Relaxed point defects in TcMo5Si6Ge6 (P2/c)

Each is one defect in a periodic cell, named by the atoms that it adds and removes. Nearby atoms may have rearranged, and its site needn't be the most stable one. Unless it was free, the lattice is the bulk crystal's, which may come from another functional.

One interstitial H atom (Ge24HMo20Si24Tc4), relaxed in r2SCAN with the lattice free:
73
Lattice="6.5133 8.0226 -0.0003 -6.5136 8.0228 0.0011 -9.7702 0.0007 9.7708" pbc="T T T"
Ge -2.441 3.26 0.817
Ge 0.811 3.264 0.815
Mo -5.708 6.084 0.805
Mo -2.434 6.087 0.816
Mo 0.807 6.088 0.804
Mo 4.081 6.09 0.821
Si -5.694 8.662 0.81
Si -2.447 8.667 0.811
Si 0.79 8.674 0.794
Si 4.1 8.678 0.792
Ge -2.436 11.279 0.811
Ge 0.816 11.29 0.818
Si 2.442 7.416 2.292
Ge -4.07 4.755 2.442
Ge -0.816 4.761 2.438
Si -7.318 7.378 2.439
Si -4.07 7.378 2.443
Si -0.82 7.378 2.44
Tc -7.325 9.922 2.441
Tc -0.813 9.922 2.44
Mo 2.444 9.947 2.437
Mo -4.069 9.957 2.441
Ge -4.069 12.753 2.43
Ge -0.81 12.782 2.44
Ge -5.697 3.258 4.07
Ge -2.442 3.265 4.066
Mo -8.935 6.079 4.08
Mo -5.707 6.089 4.065
Mo -2.429 6.086 4.078
Mo 0.799 6.082 4.063
Si -8.926 8.677 4.072
Si -5.694 8.666 4.075
Si -2.445 8.661 4.074
Si 0.788 8.681 4.075
Ge -5.701 11.277 4.07
Ge -2.438 11.283 4.066
H -4.067 14.954 4.056
Ge -7.325 4.75 5.705
Ge -4.066 4.762 5.699
Si -7.318 7.38 5.696
Si -4.069 7.373 5.693
Si -0.819 7.379 5.697
Mo -10.575 9.941 5.708
Mo -7.333 9.956 5.692
Mo -4.062 9.954 5.705
Mo -0.823 9.956 5.692
Ge -7.331 12.772 5.705
Ge -4.067 12.762 5.71
Si -10.581 7.406 5.84
Ge -8.951 3.255 7.328
Ge -5.696 3.268 7.324
Mo -12.213 6.085 7.326
Tc -8.956 6.123 7.328
Mo -5.698 6.084 7.328
Tc -2.439 6.118 7.326
Si -12.237 8.673 7.343
Si -8.93 8.676 7.341
Si -5.692 8.662 7.325
Si -2.444 8.664 7.327
Ge -8.957 11.28 7.325
Ge -5.7 11.286 7.33
Mo -7.332 9.954 8.95
Ge -10.577 12.774 8.949
Ge -10.584 4.751 8.951
Ge -7.325 4.758 8.956
Si -13.843 7.372 8.963
Si -10.588 7.38 8.967
Si -7.321 7.374 8.952
Si -4.066 7.377 8.955
Mo -13.848 9.955 8.953
Mo -10.576 9.956 8.963
Mo -4.059 9.956 8.961
Ge -7.333 12.781 8.958
